Relaxed structures: P42/mnm IrO2(110) on Fm-3m TiC(100)

1 cell of IrO2(110) on 2 of TiC(100), with [001] along [011]; the film is strained by −3.2% and −3.2% in the plane and +1.4% along its normal. The learned potential PET-MAD placed the film on the substrate, for up to three pairs of terminations. DFT then relaxed up to 6 Å on each side of the interface, with the rest of the substrate held and the rest of the film rigid, and the same atoms of each slab alone.

The interface (12 C, 8 Ir, 16 O and 12 Ti atoms), relaxed in r2SCAN+rVV10:
48
Lattice="3.0589 0 0 0 6.1178 0 0 0 38.4" pbc="T T F"
C 3.058 0 7.161
C 3.058 3.059 7.161
Ti 1.528 1.53 7.262
Ti 1.528 4.589 7.262
C 1.528 1.529 9.335
C 1.528 4.588 9.335
Ti 3.058 0.002 9.351
Ti 3.058 3.061 9.351
Ti 1.528 1.532 11.495
C 3.059 3.058 11.488
Ti 1.528 4.591 11.495
C 3.059 6.117 11.488
Ti 3.058 0.004 13.646
Ti 3.058 3.067 13.644
C 1.529 1.531 13.665
C 1.529 4.586 13.661
C 3.058 0.008 15.82
Ti 1.529 1.529 15.782
C 3.058 3.062 15.824
Ti 1.529 4.603 15.795
Ti 3.058 3.072 17.873
Ti 3.058 0.131 17.958
C 1.529 4.693 17.953
C 1.529 1.589 18.066
O 1.529 3.966 19.18
O 3.058 5.896 19.929
Ir 1.529 1.042 20.247
Ir 3.058 4.025 20.548
O 3.058 2.117 20.834
O 1.529 4.08 21.751
O 1.529 0.678 22.313
Ir 3.058 0.754 23.595
O 3.058 2.636 23.613
Ir 1.529 3.822 23.673
O 3.058 4.998 23.714
O 1.529 0.74 24.892
O 1.529 3.792 25.607
O 0 5.677 26.791
Ir 1.529 0.73 26.866
O 3.058 1.919 26.936
Ir 3.058 3.802 26.858
O 1.528 3.915 28.086
O 1.528 0.568 28.821
O 3.057 2.543 29.877
Ir 1.528 3.723 30.007
Ir 3.058 0.669 30.109
O 3.058 4.883 30.374
O 1.528 0.843 31.288

The strained slab of P42/mnm IrO2(110) alone (8 Ir and 16 O atoms), relaxed in r2SCAN+rVV10:
24
Lattice="3.0589 0 0 0 6.1178 0 0 0 25.6" pbc="T T F"
O 1.528 3.736 6.721
O 3.057 5.702 7.824
Ir 3.057 3.812 7.925
Ir 1.528 0.76 8.02
O 3.057 1.934 8.017
O 1.528 3.83 9.205
O 1.528 0.551 9.936
O 3.057 2.566 11.119
Ir 3.057 0.681 11.185
Ir 1.528 3.748 11.164
O 3.057 4.917 11.222
O 1.528 0.69 12.44
O 1.528 3.743 13.155
O 3.058 5.628 14.34
Ir 1.529 0.68 14.414
Ir 3.057 3.753 14.406
O 3.058 1.87 14.484
O 1.527 3.865 15.634
O 1.527 0.518 16.37
O 3.056 2.493 17.425
Ir 1.527 3.673 17.555
Ir 3.057 0.619 17.657
O 3.057 4.833 17.922
O 1.527 0.793 18.836
